Relaxed point defects in CuInHgTe3 (C2221)

Each is one defect in a periodic cell, named by the atoms that it adds and removes. Nearby atoms may have rearranged, and its site needn't be the most stable one. Unless it was free, the lattice is the bulk crystal's, which may come from another functional.

One Te vacancy (Cu8Hg8In8Te23, charge +2), relaxed in r2SCAN+rVV10:
47
Lattice="3.1434 9.5209 6.2871 3.1434 -9.5209 6.2871 12.5735 0 0" pbc="T T T"
Te 7.666 0.018 0.017
Cu 6.274 -1.467 1.568
Cu 12.569 -1.453 1.571
In 3.146 1.578 1.556
In 9.425 1.563 1.585
Te 7.731 -3.02 3.004
Te 14.002 -3.021 3.009
Te 4.851 -0.017 3.137
Te 11.165 -0.014 3.149
Te 7.755 3.102 3.245
Te 14.062 2.996 3.319
Cu 6.651 1.193 4.364
Hg 2.856 5.138 4.376
Hg 6.276 -4.742 4.674
In 3.152 -1.599 4.742
In 9.414 -1.572 4.724
Cu 12.519 1.486 4.698
Hg 9.512 4.775 4.654
Hg 12.647 -4.708 4.812
Te 7.937 -6.506 6.113
Te 11.102 3.024 6.143
Te 14.269 -6.493 6.195
Te 13.913 -0.008 6.231
Te 4.506 -9.5 6.295
Te 7.647 -0.004 6.301
Te 8.042 6.531 6.312
Te 4.822 -3.084 6.41
Te 11.124 -3.006 6.426
Te 14.257 6.464 6.496
Hg 9.454 -4.842 7.729
Cu 6.262 -1.531 7.827
In 9.432 1.555 7.83
Hg 15.737 -4.816 7.89
Cu 12.58 -1.463 7.871
Hg 12.488 4.713 7.859
In 15.361 1.211 8.23
Hg 6.66 5.071 8.168
Te 7.85 -3.001 9.211
Te 14.069 -3.008 9.28
Te 11.182 0.015 9.426
Te 4.922 -0.065 9.454
Te 7.71 2.965 9.556
Te 13.998 3.126 9.639
In 9.408 -1.506 11.01
Cu 6.224 1.466 11.03
Cu 12.577 1.474 10.999
In 15.695 -1.599 11.087

One Te vacancy (Cu8Hg8In8Te23, charge -2), loosely relaxed in r2SCAN+rVV10:
47
Lattice="3.1434 9.5209 6.2871 3.1434 -9.5209 6.2871 12.5735 0 0" pbc="T T T"
Te 1.363 0.043 0.05
Te 7.65 -0.013 0.101
Cu 6.167 -1.531 1.587
Cu 12.61 -1.537 1.642
In 3.096 1.592 1.647
In 9.437 1.619 1.609
Te 1.649 -3.153 2.85
Te 7.741 -3.046 3.039
Te 4.832 0.015 3.242
Te 11.212 0.033 3.171
Te 7.794 3.202 3.316
Te 14.217 3.127 3.497
Cu 6.498 1.424 4.505
Hg 6.041 -4.81 4.563
Hg 12.615 -4.624 4.567
In 2.97 -1.611 4.736
In 9.404 -1.528 4.737
Cu 12.601 1.5 4.765
Hg 3.664 4.934 4.796
Hg 9.467 5.044 4.995
Te 7.863 -6.478 6.13
Te 14.279 -6.411 6.206
Te 11.11 3.066 6.226
Te 7.623 0.073 6.312
Hg 5.458 3.389 6.258
Te 4.762 -3.04 6.413
Te 11.13 -3.005 6.389
Te 14.012 0.066 6.384
Te 14.322 6.377 6.489
Te 7.699 6.393 6.64
In 16.148 1.686 7.694
Hg 9.354 -4.78 7.81
Cu 6.146 -1.407 7.845
Cu 12.564 -1.438 7.861
Hg 15.795 -4.843 8.028
In 9.365 1.655 7.956
Hg 12.675 4.638 8.077
Te 7.855 -2.787 9.171
Te 7.446 3.183 9.279
Te 14.04 -2.993 9.354
Te 11.19 0.069 9.46
Te 4.895 -0.037 9.619
Te 14.199 2.907 9.611
Cu 6.38 1.6 11.013
In 15.749 -1.619 11.141
In 9.498 -1.511 11.095
Cu 12.603 1.505 11.064

One Te vacancy (Cu8Hg8In8Te23, charge -1, atomic moments summing to 0.7 μB), relaxed in r2SCAN+rVV10:
47
Lattice="3.1434 9.5209 6.2871 3.1434 -9.5209 6.2871 12.5735 0 0" pbc="T T T"
Te 7.628 -0.04 0.062
Cu 6.164 -1.571 1.569
In 3.14 1.618 1.602
In 9.425 1.567 1.599
Cu 12.624 -1.499 1.658
Te 1.632 -3.131 2.863
Te 7.748 -3.031 3.032
Te 4.852 -0.005 3.187
Te 11.224 0.037 3.184
Te 7.783 3.131 3.314
Te 14.195 3.113 3.455
Cu 6.57 1.29 4.495
Hg 6.083 -4.78 4.568
Hg 12.673 -4.627 4.627
In 3.023 -1.595 4.732
In 9.434 -1.54 4.725
Cu 12.63 1.513 4.771
Hg 3.433 4.894 4.862
Hg 9.435 4.966 4.911
Te 7.901 -6.431 6.102
Te 14.276 -6.466 6.195
Te 11.105 3.054 6.202
Te 4.524 -9.465 6.316
Te 4.79 -3.049 6.418
Te 11.156 -3.001 6.398
Te 7.653 -0.005 6.354
Te 14.034 0.08 6.375
Te 14.274 6.472 6.51
Te 7.709 6.331 6.584
Hg 5.364 3.844 6.689
In 16.037 1.782 7.716
Hg 9.432 -4.791 7.798
Cu 6.215 -1.511 7.91
Cu 12.585 -1.449 7.88
In 9.373 1.645 7.942
Hg 15.767 -4.835 7.965
Hg 12.616 4.658 8.002
Te 14.035 -3.018 9.339
Te 7.855 -2.943 9.285
Te 7.474 3.182 9.288
Te 4.901 0.003 9.509
Te 11.196 0.059 9.453
Te 14.162 2.974 9.607
Cu 6.359 1.564 10.961
In 15.739 -1.571 11.063
In 9.503 -1.517 11.09
Cu 12.598 1.506 11.056

One In vacancy (Cu8Hg8In7Te24, charge -3), relaxed in r2SCAN+rVV10:
47
Lattice="3.1434 9.5209 6.2871 3.1434 -9.5209 6.2871 12.5735 0 0" pbc="T T T"
Cu 12.571 -1.547 1.572
Cu 6.284 -1.448 1.574
In 3.129 1.568 1.589
In 9.441 1.572 1.551
Te 14.057 -3.083 3.026
Te 7.764 -3.026 3.002
Te 11.205 0.006 3.141
Te 4.871 -0.006 3.176
Te 7.738 3.026 3.285
Te 14.044 3.053 3.305
Hg 12.381 -4.848 4.572
Hg 6.256 -4.717 4.721
In 9.439 -1.549 4.723
Hg 9.468 4.808 4.706
In 2.987 -1.482 4.79
Cu 12.608 1.43 4.776
Cu 6.206 1.557 4.777
Hg 3.354 4.679 4.853
Te 7.977 -6.498 6.144
Te 14.255 -6.465 6.13
Te 11.131 3.06 6.176
Te 4.507 -9.517 6.286
Te 7.662 0.002 6.289
Te 4.806 -2.986 6.407
Te 11.155 -3.026 6.397
Te 14.097 0.176 6.417
Te 4.63 2.781 6.354
Te 14.24 6.436 6.395
Te 7.953 6.497 6.422
Hg 6.164 4.63 7.648
Cu 12.643 -1.417 7.775
Hg 9.435 -4.756 7.853
Hg 15.725 -4.786 7.862
Cu 6.207 -1.415 7.943
In 9.428 1.584 7.854
Hg 12.706 4.631 8.062
Te 7.713 -3.024 9.305
Te 14.056 -2.985 9.303
Te 4.753 0.183 9.296
Te 11.198 0.01 9.425
Te 14.232 2.783 9.363
Te 7.729 3.057 9.538
In 15.873 -1.482 10.923
Cu 6.247 1.43 10.939
Cu 12.658 1.559 10.945
In 9.421 -1.546 10.986
Te 13.989 -0.008 12.546

One interstitial Te atom (Cu8Hg8In8Te25, charge -2), loosely relaxed in r2SCAN+rVV10:
49
Lattice="3.1434 9.5209 6.2871 3.1434 -9.5209 6.2871 12.5735 0 0" pbc="T T T"
Te 7.441 0.051 0.303
Cu 12.718 -1.618 1.488
In 3.062 1.533 1.597
Cu 6.199 -1.61 1.793
In 9.385 1.481 1.786
Te 1.61 -3.103 2.977
Te 11.493 0.004 3.016
Te 7.798 -3.119 3.149
Te 4.766 -0.021 3.211
Te 7.563 3.053 3.346
Te 14.194 3.168 3.358
Hg 3.215 5.823 4.283
In 9.974 -1.87 4.547
Hg 6.049 -4.944 4.558
Hg 12.86 -4.894 4.627
Cu 5.655 1.905 4.624
Cu 12.669 1.572 4.697
Hg 9.363 4.715 4.738
In 3.053 -1.558 4.836
In 12.207 7.824 5.176
Te 8.47 0.117 5.632
Te 4.237 3.688 5.749
Te 7.858 -6.47 6.172
Te 11.211 3.116 6.157
Te 14.256 -6.692 6.264
Te 4.679 -3.212 6.407
Te 13.914 0.043 6.353
Te 11.388 -3.281 6.452
Te 14.162 6.431 6.541
Te 7.961 6.465 6.45
Te 5.798 0.754 6.907
Hg 6.169 4.509 7.512
Hg 9.368 -4.772 7.848
In 9.589 1.468 7.772
Cu 12.618 -1.541 7.896
In 15.886 1.538 7.852
Hg 15.634 -4.948 7.951
Hg 12.614 4.606 8.046
Cu 5.589 -1.524 8.059
Te 7.952 -2.434 8.72
Te 14.019 -3.091 9.406
Te 7.612 2.826 9.355
Te 11.352 0.054 9.467
Te 14.148 2.934 9.638
Te 17.068 -0.225 9.964
In 9.559 -1.548 10.915
Cu 6.261 1.327 11.009
Cu 12.598 1.541 11.142
Te 7.758 -0.095 12.492

One interstitial Te atom (Cu8Hg8In8Te25, charge -1, atomic moments summing to 0.6 μB), loosely relaxed in r2SCAN+rVV10:
49
Lattice="3.1434 9.5209 6.2871 3.1434 -9.5209 6.2871 12.5735 0 0" pbc="T T T"
Te 7.443 0.04 0.264
Cu 12.696 -1.544 1.575
In 3.102 1.559 1.586
In 9.382 1.486 1.731
Cu 6.196 -1.605 1.769
Te 1.565 -3.114 2.987
Te 7.752 -3.161 3.093
Te 11.389 -0.001 3.102
Te 4.767 -0.034 3.191
Te 7.589 3.063 3.298
Te 14.159 3.15 3.331
Hg 3.068 5.594 4.346
Hg 6.05 -4.908 4.609
Hg 12.726 -4.833 4.646
In 9.741 -1.859 4.572
Cu 5.733 1.837 4.605
Cu 12.665 1.568 4.713
Hg 9.362 4.718 4.741
In 3.056 -1.586 4.809
Te 8.567 0.412 5.614
Te 4.346 3.579 5.84
Te 7.878 -6.479 6.126
Te 14.19 -6.66 6.209
Te 11.264 3.173 6.167
Te 13.928 0.028 6.339
Te 4.578 9.472 6.265
Te 4.659 -3.23 6.424
Te 11.287 -3.181 6.439
Te 7.952 6.455 6.457
Te 14.165 6.572 6.515
Te 6 0.562 6.866
Hg 6.209 4.532 7.619
Hg 9.39 -4.81 7.793
In 15.93 1.535 7.761
Hg 15.605 -4.989 7.904
Cu 12.613 -1.523 7.895
In 9.687 1.59 7.893
Hg 12.739 4.668 7.998
Cu 5.689 -1.631 8.092
Te 7.912 -2.628 8.896
Te 14.001 -3.119 9.354
Te 7.633 2.839 9.411
Te 11.33 0 9.509
Te 14.168 2.915 9.577
Te 17.133 -0.176 9.863
In 9.496 -1.549 10.99
Cu 6.254 1.358 11.032
Cu 12.622 1.54 11.09
In 15.339 -1.645 11.327

One interstitial Cu atom (Cu9Hg8In8Te24, charge +1), loosely relaxed in r2SCAN+rVV10:
49
Lattice="3.1434 9.5209 6.2871 3.1434 -9.5209 6.2871 12.5735 0 0" pbc="T T T"
Cu 6.4 -1.516 1.578
Cu 12.573 -1.454 1.571
In 3.172 1.537 1.581
In 9.466 1.625 1.596
Te 14.024 -3.017 3.001
Te 4.948 -0.018 3.128
Te 11.188 0.013 3.148
Te 7.705 -3.106 3.167
Te 14.007 3 3.24
Te 7.742 3.045 3.29
Hg 3.174 4.688 4.609
Hg 12.593 -4.696 4.736
In 3.159 -1.558 4.682
In 9.446 -1.537 4.738
Cu 6.279 1.482 4.717
Cu 12.582 1.468 4.731
Hg 9.425 4.802 4.717
Hg 6.108 -4.932 4.894
Te 14.274 -6.476 6.134
Te 11.121 3.039 6.135
Te 8.011 -6.492 6.203
Te 4.845 3.055 6.16
Te 4.545 -9.51 6.288
Te 10.862 -9.469 6.256
Te 7.682 0.023 6.288
Te 13.981 -0.008 6.277
Te 4.837 -2.998 6.422
Te 11.109 -3.028 6.425
Te 8.004 6.518 6.417
Te 14.258 6.513 6.4
Cu 11.866 7.279 7.184
Hg 15.734 -4.777 7.825
Cu 12.58 -1.484 7.836
In 9.452 1.57 7.846
In 15.71 1.588 7.829
Hg 6.293 4.797 7.841
Hg 9.437 -4.745 7.907
Cu 6.298 -1.453 7.856
Hg 12.557 4.652 7.907
Te 14.017 -3.05 9.259
Te 7.723 -3.004 9.318
Te 4.918 0.047 9.4
Te 11.184 -0.014 9.411
Te 7.707 3.011 9.507
Te 14.068 3.038 9.585
In 15.742 -1.554 10.863
Cu 12.511 1.514 10.939
In 9.435 -1.552 11.014
Cu 6.3 1.476 11.011

One interstitial Hg atom (Cu8Hg9In8Te24, charge +2), relaxed in r2SCAN+rVV10:
49
Lattice="3.1434 9.5209 6.2871 3.1434 -9.5209 6.2871 12.5735 0 0" pbc="T T T"
Cu 12.252 -1.469 1.549
Hg 9.444 -1.56 1.573
Cu 6.602 -1.476 1.604
In 3.144 1.427 1.571
In 9.426 1.798 1.572
Te 13.932 -2.94 2.954
Te 4.976 -0.051 3.125
Te 7.713 -3.198 3.237
Te 14.043 3.008 3.19
Te 11.147 0.166 3.273
Te 7.672 3.065 3.323
Hg 3.444 4.515 4.416
In 3.144 -1.567 4.645
Hg 12.651 -4.718 4.679
Cu 6.225 1.472 4.74
Hg 9.366 4.801 4.742
In 9.415 -1.564 4.884
Cu 12.739 1.608 4.853
Hg 6.004 -4.996 4.999
Te 14.327 -6.462 6.107
Te 11.072 3.033 6.14
Te 7.961 -6.514 6.238
Te 4.892 3.051 6.244
Te 14.306 6.321 6.187
Te 14 -0.036 6.298
Te 7.652 0.052 6.313
Te 4.449 9.468 6.31
Te 11.175 -3.064 6.419
Te 4.811 -2.972 6.434
Te 8.077 6.58 6.464
Hg 15.707 -4.743 7.841
In 15.702 1.572 7.849
Hg 9.453 -4.74 7.858
Cu 12.573 -1.488 7.859
Cu 6.293 -1.444 7.86
In 9.44 1.567 7.881
Hg 12.582 4.631 7.851
Hg 6.294 4.925 7.856
Te 13.98 -3.072 9.284
Te 7.776 -2.975 9.278
Te 4.922 0.044 9.403
Te 11.153 -0.04 9.426
Te 7.678 3.049 9.48
Te 14.063 3.034 9.588
In 15.73 -1.576 10.832
Cu 12.416 1.591 10.883
Cu 6.344 1.467 10.981
In 9.426 -1.567 11.074
Te 13.999 0.15 12.457

One interstitial Hg atom (Cu8Hg9In8Te24, charge +1, atomic moments summing to 0.7 μB), relaxed in r2SCAN+rVV10:
49
Lattice="3.1434 9.5209 6.2871 3.1434 -9.5209 6.2871 12.5735 0 0" pbc="T T T"
Cu 6.559 -1.47 1.567
Hg 9.436 -1.497 1.576
Cu 12.302 -1.464 1.582
In 3.143 1.447 1.575
In 9.428 1.657 1.574
Te 13.959 -2.957 2.974
Te 4.96 -0.062 3.122
Te 7.646 -3.207 3.239
Te 14.065 3.012 3.223
Te 11.265 0.199 3.333
Te 7.702 3.028 3.29
Hg 3.409 4.585 4.477
Hg 12.653 -4.734 4.695
In 3.141 -1.563 4.679
Cu 6.269 1.441 4.713
Hg 9.361 4.78 4.728
In 9.447 -1.565 4.793
Hg 6.028 -4.942 4.942
Cu 12.741 1.629 4.896
Te 14.296 -6.494 6.14
Te 7.936 -6.51 6.211
Te 4.917 3.02 6.209
Te 11.087 3.08 6.178
Te 14.363 6.325 6.186
Te 7.664 -0.001 6.288
Te 14.022 -0.007 6.332
Te 4.47 9.462 6.313
Te 11.179 -3.046 6.406
Te 8.053 6.562 6.446
Te 4.77 -3.001 6.463
Hg 9.483 -4.775 7.819
In 9.401 1.584 7.844
Hg 15.675 -4.781 7.885
Cu 6.287 -1.47 7.857
Cu 12.576 -1.473 7.862
In 15.745 1.589 7.878
Hg 12.584 4.747 7.855
Hg 6.295 4.881 7.858
Te 7.812 -2.995 9.244
Te 13.977 -3.058 9.303
Te 4.909 -0.004 9.426
Te 11.133 -0.006 9.391
Te 7.656 3.016 9.512
Te 14.06 3.08 9.549
Cu 12.413 1.623 10.836
In 15.697 -1.568 10.916
In 9.433 -1.561 11.039
Cu 6.298 1.438 11.007
Te 13.888 0.189 12.391

One interstitial In atom (Cu8Hg8In9Te24, charge +3), relaxed in r2SCAN+rVV10:
49
Lattice="3.1434 9.5209 6.2871 3.1434 -9.5209 6.2871 12.5735 0 0" pbc="T T T"
Cu 6.394 -1.687 1.49
Cu 12.448 -1.507 1.517
In 3.165 1.49 1.512
In 9.543 1.563 1.539
Te 13.967 -3.05 2.916
Te 4.958 -0.125 3.036
Te 7.647 2.918 3.083
Te 11.271 0.068 3.17
Te 7.759 -3.064 3.253
Te 14.131 2.985 3.283
In 3.107 -1.603 4.619
Cu 6.245 1.417 4.61
Hg 8.987 4.67 4.603
Hg 3.06 4.897 4.682
Hg 12.653 -4.562 4.845
In 9.561 -1.451 4.776
Cu 12.652 1.529 4.772
Hg 6.119 -4.724 5.001
Te 4.799 3.064 5.972
Te 7.959 -6.528 6.1
Te 14.305 -6.45 6.128
Te 7.71 0.078 6.228
Te 11.169 3.176 6.161
Te 13.947 -0.062 6.294
In 11.056 6.211 6.317
Te 7.783 6.45 6.415
Te 14.041 6.517 6.394
Te 11.092 -3.023 6.522
Te 4.69 -2.945 6.518
In 15.741 1.588 7.692
Hg 9.288 -4.768 7.803
Cu 6.342 -1.439 7.756
In 9.456 1.618 7.836
Hg 15.723 -4.874 7.947
Hg 6.124 4.539 7.927
Cu 12.642 -1.54 7.952
Hg 12.52 4.423 8.476
Te 5.101 0.228 9.248
Te 7.701 -2.986 9.278
Te 11.212 0.025 9.387
Te 14.102 -3.018 9.477
Te 7.846 3.116 9.556
Te 14.302 2.882 9.745
In 15.962 -1.254 10.768
In 9.385 -1.462 10.92
Cu 12.583 1.427 10.995
Cu 6.402 1.586 10.99
Te 14.047 -0.01 12.532
Te 7.612 -0.024 12.552

One interstitial In atom (Cu8Hg8In9Te24, charge +1), relaxed in r2SCAN+rVV10:
49
Lattice="3.1434 9.5209 6.2871 3.1434 -9.5209 6.2871 12.5735 0 0" pbc="T T T"
Te 7.67 -0.039 0.048
In 3.128 1.5 1.515
Cu 6.201 -1.461 1.574
Cu 12.529 -1.512 1.61
In 9.422 1.551 1.589
Te 14.038 -3.062 2.982
Te 7.628 -2.925 3.123
Te 14.035 3.082 3.103
Te 4.865 0.02 3.161
Te 11.189 0.015 3.17
Te 7.741 3.014 3.279
Hg 3.401 4.85 4.524
Hg 12.617 -4.737 4.694
In 3.144 -1.609 4.681
Cu 6.34 1.433 4.711
Cu 12.568 1.528 4.723
Hg 9.364 4.83 4.668
Hg 6.258 -4.771 4.778
In 9.456 -1.543 4.76
Te 7.956 -6.537 6.141
Te 14.233 -6.54 6.143
Te 4.907 2.97 6.148
Te 10.959 3.058 6.224
In 14.079 3.251 6.22
Te 13.946 -0.099 6.287
Te 7.659 -0.034 6.317
Te 4.488 9.454 6.292
Te 11.127 -3.075 6.397
Te 4.804 -3.035 6.429
Te 7.952 6.47 6.436
Te 14.253 6.456 6.431
Hg 9.478 -4.875 7.783
Hg 15.579 -4.722 7.76
Cu 6.24 -1.493 7.869
Cu 12.515 -1.524 7.868
In 9.36 1.515 7.935
In 15.748 1.473 7.934
Hg 6.294 4.698 7.859
Hg 12.403 4.803 8.17
Te 7.876 -2.967 9.176
Te 14.013 -3.012 9.319
Te 11.185 -0.012 9.443
Te 4.921 -0.052 9.5
Te 7.719 3.033 9.605
Te 14.016 2.981 9.687
In 9.452 -1.561 11.028
Cu 6.304 1.454 11.027
In 15.705 -1.597 11.054
Cu 12.567 1.409 11.058

One interstitial In atom (Cu8Hg8In9Te24, charge +2, atomic moments summing to 0.7 μB), relaxed in r2SCAN+rVV10:
49
Lattice="3.1434 9.5209 6.2871 3.1434 -9.5209 6.2871 12.5735 0 0" pbc="T T T"
Cu 6.345 -1.61 1.498
Cu 12.54 -1.489 1.539
In 3.15 1.527 1.553
In 9.508 1.574 1.552
Te 14.012 -3.038 2.958
Te 4.931 -0.081 3.069
Te 11.257 0.049 3.147
Te 7.644 2.936 3.137
Te 7.74 -3.053 3.231
Te 14.091 3.015 3.291
Hg 9.129 4.705 4.555
In 3.132 -1.587 4.664
Cu 6.237 1.425 4.662
Hg 3.09 4.876 4.704
Hg 12.633 -4.607 4.799
In 9.53 -1.469 4.751
Cu 12.624 1.508 4.753
Hg 6.154 -4.746 4.93
Te 4.797 3.048 6.032
Te 7.958 -6.519 6.13
Te 14.289 -6.456 6.138
Te 7.695 0.047 6.244
Te 11.123 3.077 6.152
Te 13.953 -0.042 6.288
In 11.027 6.243 6.339
Te 7.79 6.446 6.4
Te 14.161 6.505 6.437
Te 4.741 -2.979 6.494
Te 11.101 -3.016 6.478
In 15.733 1.574 7.746
Hg 9.341 -4.764 7.805
Cu 6.346 -1.464 7.79
In 9.434 1.582 7.849
Hg 15.715 -4.848 7.92
Cu 12.605 -1.512 7.911
Hg 6.162 4.589 7.905
Hg 12.551 4.488 8.288
Te 7.723 -3.009 9.281
Te 5.075 0.165 9.295
Te 14.09 -3.01 9.357
Te 11.198 0.017 9.405
Te 7.81 3.087 9.554
Te 14.224 2.923 9.706
In 15.93 -1.354 10.821
In 9.386 -1.487 10.938
Cu 12.563 1.452 11
Cu 6.369 1.565 11.009
Te 14.035 0.022 12.53
Te 7.643 0.006 12.561

Te in place of one Cu atom (Cu7Hg8In8Te25, charge +3), relaxed in r2SCAN+rVV10:
48
Lattice="3.1434 9.5209 6.2871 3.1434 -9.5209 6.2871 12.5735 0 0" pbc="T T T"
In 9.338 1.664 1.497
Cu 6.288 -1.459 1.571
Te 12.554 -1.528 1.558
In 3.241 1.661 1.651
Te 7.721 -3.004 3.009
Te 4.913 -0.017 3.141
Te 1.67 -3.302 3.21
Te 7.715 3.03 3.306
Te 14.028 3.051 3.268
Te 10.991 0.249 3.407
Hg 3.349 4.701 4.534
Cu 6.287 1.437 4.715
Hg 9.422 4.8 4.676
Hg 6.327 -4.716 4.752
In 9.338 -1.645 4.823
In 3.206 -1.496 4.804
Cu 12.633 1.586 4.819
Hg 12.416 -4.805 4.867
Te 8.005 -6.496 6.13
Te 4.83 2.987 6.131
Te 14.273 -6.477 6.159
Te 11.07 3.066 6.173
Te 14.06 6.211 6.181
Te 7.64 0.002 6.319
Te 13.96 0.02 6.308
Te 10.81 9.508 6.293
Te 4.846 -3.055 6.436
Te 8.011 6.512 6.41
Te 11.109 -3.007 6.478
Hg 6.454 4.61 7.665
Hg 9.441 -4.829 7.854
Hg 15.721 -4.776 7.852
Cu 6.225 -1.462 7.861
Cu 12.599 -1.464 7.863
In 9.429 1.535 7.857
In 15.712 1.587 7.861
Hg 12.438 4.628 8.038
Te 7.759 -2.997 9.215
Te 14.018 -3.049 9.263
Te 4.894 0.032 9.421
Te 11.214 0.014 9.409
Te 14.033 2.998 9.591
Te 7.804 3.072 9.551
In 9.526 -1.658 10.886
In 15.646 -1.492 10.906
Cu 6.25 1.58 10.904
Cu 12.58 1.441 11.006
Te 7.872 0.228 12.324

Te in place of one Cu atom (Cu7Hg8In8Te25, charge +1), loosely relaxed in r2SCAN+rVV10:
48
Lattice="3.1434 9.5209 6.2871 3.1434 -9.5209 6.2871 12.5735 0 0" pbc="T T T"
Te 11.87 -1.079 0.969
In 9.362 1.621 1.537
Cu 6.27 -1.486 1.587
In 3.227 1.543 1.649
Te 7.731 -3.013 3.049
Te 14.054 -2.918 3.077
Te 4.943 -0.031 3.216
Te 14.065 3.007 3.264
Te 7.701 3.053 3.292
Te 10.968 0.261 3.476
Hg 3.416 4.602 4.593
Hg 12.75 -4.693 4.737
Hg 9.468 4.735 4.682
Hg 6.329 -4.771 4.773
In 3.234 -1.649 4.798
In 9.366 -1.648 4.843
Cu 6.313 1.483 4.766
Cu 12.742 1.525 4.858
Te 13.935 6.079 6.072
Te 8.008 -6.544 6.16
Te 14.305 -6.533 6.164
Te 11.144 3.028 6.187
Te 14.038 -0.058 6.333
Te 4.928 3.028 6.27
Te 10.81 9.481 6.308
Te 11.128 -3.093 6.413
Te 7.633 -0.029 6.351
Te 8.037 6.448 6.415
Te 4.893 -3.101 6.501
Hg 9.422 -4.808 7.845
Cu 12.521 -1.488 7.815
In 9.432 1.544 7.836
Hg 15.699 -4.805 7.867
Cu 6.254 -1.487 7.926
In 15.717 1.577 7.87
Hg 6.253 4.895 7.952
Hg 12.45 4.586 8.125
Te 13.951 -3.067 9.213
Te 7.782 -3.014 9.293
Te 4.882 0.011 9.45
Te 11.234 0.035 9.397
Te 7.805 3.133 9.465
Te 14.133 3.035 9.66
Cu 6.305 1.618 10.82
In 9.591 -1.656 10.927
In 15.598 -1.552 10.882
Cu 12.634 1.454 11.004
Te 7.905 0.216 12.265

Te in place of one Hg atom (Cu8Hg7In8Te25, charge +1, atomic moments summing to 0.7 μB), relaxed in r2SCAN+rVV10:
48
Lattice="3.1434 9.5209 6.2871 3.1434 -9.5209 6.2871 12.5735 0 0" pbc="T T T"
Te 7.681 0 0.021
Cu 6.284 -1.473 1.574
Cu 12.602 -1.527 1.618
In 3.117 1.584 1.563
In 9.4 1.509 1.663
Te 7.738 -3.016 3.014
Te 14.037 -3.076 3.074
Te 4.919 0.057 3.103
Te 11.183 -0.061 3.166
Te 13.901 3.003 3.18
Te 7.736 3.05 3.286
Hg 6.368 -4.856 4.627
In 3.176 -1.511 4.647
Hg 3.047 4.656 4.61
Hg 12.588 -4.852 4.736
In 9.454 -1.616 4.748
Cu 12.578 1.433 4.714
Cu 6.299 1.482 4.724
Hg 9.415 4.683 4.828
Te 14.227 -6.696 6.129
Te 4.802 3.022 6.13
Te 8 -6.505 6.18
Te 11.18 3.015 6.19
Te 5.034 -2.886 6.301
Te 7.724 0.02 6.274
Te 13.986 -0.017 6.284
Te 4.553 9.463 6.314
Te 11.168 -3.072 6.421
Te 14.339 6.444 6.418
Te 7.981 6.48 6.442
Te 15.389 -4.265 7.496
Hg 6.226 4.747 7.813
Hg 9.439 -4.752 7.851
Cu 6.407 -1.428 7.909
Cu 12.522 -1.432 7.859
In 9.432 1.598 7.866
In 15.711 1.58 7.862
Hg 12.606 4.786 7.873
Te 7.74 -3.076 9.332
Te 4.916 0.004 9.41
Te 11.142 0.019 9.448
Te 13.895 -2.836 9.517
Te 7.702 3.039 9.537
Te 13.999 3.01 9.554
In 9.433 -1.602 11.01
Cu 6.375 1.396 10.976
Cu 12.569 1.453 11.014
In 15.827 -1.504 11.107

Te in place of one In atom (Cu8Hg8In7Te25, charge +1), loosely relaxed in r2SCAN+rVV10:
48
Lattice="3.1434 9.5209 6.2871 3.1434 -9.5209 6.2871 12.5735 0 0" pbc="T T T"
Te 1.388 -0.029 0.026
Te 7.685 -0.011 0.013
Cu 6.287 -1.481 1.57
Cu 12.562 -1.53 1.562
In 3.122 1.561 1.581
In 9.437 1.566 1.561
Te 14.023 -3.062 3.001
Te 7.739 -3.029 3.002
Te 4.884 -0.015 3.124
Te 11.178 -0.027 3.112
Te 7.773 3.068 3.246
Te 14.024 3.03 3.276
Cu 6.365 1.434 4.609
Hg 6.285 -4.715 4.706
Hg 12.594 -4.75 4.724
In 3.126 -1.571 4.698
In 9.435 -1.577 4.701
Cu 12.54 1.469 4.672
Hg 3.16 4.766 4.693
Hg 9.452 4.805 4.721
Te 5.02 3.084 6.014
Te 11.102 3.02 6.144
Te 7.94 -6.458 6.195
Te 14.269 -6.492 6.159
Te 13.817 -0.067 6.229
Te 7.69 -0.009 6.269
Te 4.806 -3.03 6.404
Te 11.125 -3.037 6.406
Te 14.269 6.448 6.401
Te 7.985 6.499 6.407
Cu 6.295 -1.499 7.823
Te 15.705 1.717 7.846
Hg 12.534 4.746 7.823
Hg 9.438 -4.763 7.854
Hg 15.726 -4.787 7.857
Cu 12.539 -1.51 7.898
In 9.424 1.566 7.856
Hg 6.349 4.758 7.89
Te 7.737 -3.03 9.287
Te 14.053 -3.032 9.298
Te 11.159 -0.005 9.446
Te 5.021 -0.052 9.486
Te 7.758 3.026 9.575
Te 13.843 3.095 9.722
In 9.416 -1.575 11.007
In 15.724 -1.572 11.011
Cu 6.314 1.47 11.041
Cu 12.485 1.437 11.104

Cu in place of one Te atom (Cu9Hg8In8Te23, charge +1), relaxed in r2SCAN+rVV10:
48
Lattice="3.1434 9.5209 6.2871 3.1434 -9.5209 6.2871 12.5735 0 0" pbc="T T T"
Te 7.634 -0.021 0.017
In 3.11 1.67 1.55
Cu 6.194 -1.473 1.611
Cu 12.566 -1.452 1.583
In 9.368 1.575 1.622
Te 1.469 -3.083 2.917
Te 7.743 -2.997 3.017
Te 11.2 0.047 3.16
Te 4.804 0.05 3.2
Te 7.686 3.134 3.336
Te 14.202 3.143 3.434
Cu 6.587 1.219 4.53
Hg 6.167 -4.737 4.609
Hg 12.607 -4.723 4.704
In 3.078 -1.638 4.735
In 9.455 -1.551 4.72
Cu 12.646 1.524 4.7
Hg 9.455 4.875 4.827
Hg 3.53 4.595 5.19
Cu 5.031 2.561 5.798
Te 7.953 -6.442 6.073
Te 14.247 -6.489 6.217
Te 11.129 3.052 6.168
Te 4.508 -9.446 6.28
Te 13.987 0.035 6.299
Te 4.805 -3.069 6.436
Te 11.129 -3.02 6.432
Te 7.662 -0.054 6.398
Te 14.3 6.482 6.429
Te 7.836 6.465 6.485
Hg 5.821 4.488 7.35
In 15.9 1.733 7.628
Hg 9.313 -4.719 7.832
Cu 12.57 -1.445 7.866
In 9.39 1.658 7.892
Hg 12.593 4.746 7.927
Hg 15.742 -4.83 7.953
Cu 6.235 -1.565 7.965
Te 14.012 -3.014 9.307
Te 4.86 0.045 9.396
Te 11.182 0.065 9.42
Te 7.54 3.145 9.395
Te 7.71 -3.081 9.452
Te 14.148 2.996 9.486
In 15.728 -1.564 10.997
In 9.437 -1.501 11.007
Cu 6.263 1.522 10.951
Cu 12.628 1.506 10.985
